Relaxed crystal structures

Ca2Pb (Pnma), relaxed in r2SCAN+rVV10:
{"group": "Pnma", "cell": {"a": 7.896, "b": 5.102, "c": 9.543}, "sites": [["Ca", "4c", 0.5206, 0.25, 0.6862], ["Ca", "4c", 0.6596, 0.25, 0.072], ["Pb", "4c", 0.2496, 0.25, 0.1064]]}

PbSe2 (P-3m1), relaxed in r2SCAN+rVV10:
{"group": "P-3m1", "cell": {"a": 4.181, "c": 5.139}, "sites": [["Pb", "1a", 0, 0, 0], ["Se", "2d", "1/3", "2/3", 0.3175]]}

Pb3CdS4 (Pm-3m), relaxed in r2SCAN+rVV10:
{"group": "Pm-3m", "cell": {"a": 5.828}, "sites": [["Cd", "1a", 0, 0, 0], ["Pb", "3c", 0, 0.5, 0.5], ["S", "1b", 0.5, 0.5, 0.5], ["S", "3d", 0.5, 0, 0]]}

Pb4NiS4 (P-43m), relaxed in r2SCAN:
{"group": "P-43m", "cell": {"a": 6.057}, "sites": [["Ni", "1a", 0, 0, 0], ["S", "4e", 0.2235, 0.2235, 0.2235], ["Pb", "4e", 0.7391, 0.7391, 0.7391]]}

CaPb3S4 (Pm-3m), relaxed in r2SCAN:
{"group": "Pm-3m", "cell": {"a": 5.915}, "sites": [["Ca", "1a", 0, 0, 0], ["Pb", "3c", 0, 0.5, 0.5], ["S", "1b", 0.5, 0.5, 0.5], ["S", "3d", 0.5, 0, 0]]}

Pb3MgS4 (P4/mmm), relaxed in r2SCAN:
{"group": "P4/mmm", "cell": {"a": 4.141, "c": 11.595}, "sites": [["Mg", "1a", 0, 0, 0], ["S", "1c", 0.5, 0.5, 0], ["S", "2g", 0, 0, 0.223], ["Pb", "2h", 0.5, 0.5, 0.2386], ["Pb", "1b", 0, 0, 0.5], ["S", "1d", 0.5, 0.5, 0.5]]}

Pb3MgS4 (Pm-3m), relaxed in r2SCAN+rVV10:
{"group": "Pm-3m", "cell": {"a": 5.81}, "sites": [["Mg", "1a", 0, 0, 0], ["Pb", "3c", 0, 0.5, 0.5], ["S", "1b", 0.5, 0.5, 0.5], ["S", "3d", 0.5, 0, 0]]}

Pb3MgS4 (I4/mmm), relaxed in r2SCAN+rVV10:
{"group": "I4/mmm", "cell": {"a": 5.817, "c": 11.512}, "sites": [["Mg", "2a", 0, 0, 0], ["Pb", "2b", 0, 0, 0.5], ["Pb", "4d", 0, 0.5, 0.25], ["S", "4c", 0, 0.5, 0], ["S", "4e", 0, 0, 0.2241]]}

Pb2MgS3 (P4/mmm), relaxed in r2SCAN+rVV10:
{"group": "P4/mmm", "cell": {"a": 4.083, "c": 17.167}, "sites": [["Pb", "1c", 0.5, 0.5, 0], ["S", "1a", 0, 0, 0], ["Mg", "2g", 0, 0, 0.161], ["S", "2h", 0.5, 0.5, 0.1631], ["S", "2g", 0, 0, 0.3116], ["Pb", "2h", 0.5, 0.5, 0.3242], ["Pb", "1b", 0, 0, 0.5], ["S", "1d", 0.5, 0.5, 0.5]]}

CaPb3Se3S (Pm-3m), relaxed in r2SCAN+rVV10:
{"group": "Pm-3m", "cell": {"a": 6.043}, "sites": [["Ca", "1a", 0, 0, 0], ["Pb", "3c", 0, 0.5, 0.5], ["S", "1b", 0.5, 0.5, 0.5], ["Se", "3d", 0.5, 0, 0]]}

CaPb3TeS3 (Pm-3m), relaxed in r2SCAN:
{"group": "Pm-3m", "cell": {"a": 6.1}, "sites": [["Ca", "1a", 0, 0, 0], ["Pb", "3c", 0, 0.5, 0.5], ["Te", "1b", 0.5, 0.5, 0.5], ["S", "3d", 0.5, 0, 0]]}

Pb3MgSe2S2 (I4/mmm), relaxed in r2SCAN:
{"group": "I4/mmm", "cell": {"a": 5.986, "c": 11.701}, "sites": [["Mg", "2a", 0, 0, 0], ["Pb", "2b", 0, 0, 0.5], ["Pb", "4d", 0, 0.5, 0.25], ["S", "4c", 0, 0.5, 0], ["Se", "4e", 0, 0, 0.2273]]}

Pb3MgSe2S2 (I4/mmm), relaxed in r2SCAN+rVV10:
{"group": "I4/mmm", "cell": {"a": 5.91, "c": 11.788}, "sites": [["Mg", "2a", 0, 0, 0], ["Pb", "2b", 0, 0, 0.5], ["Pb", "4d", 0, 0.5, 0.25], ["Se", "4c", 0, 0.5, 0], ["S", "4e", 0, 0, 0.2241]]}
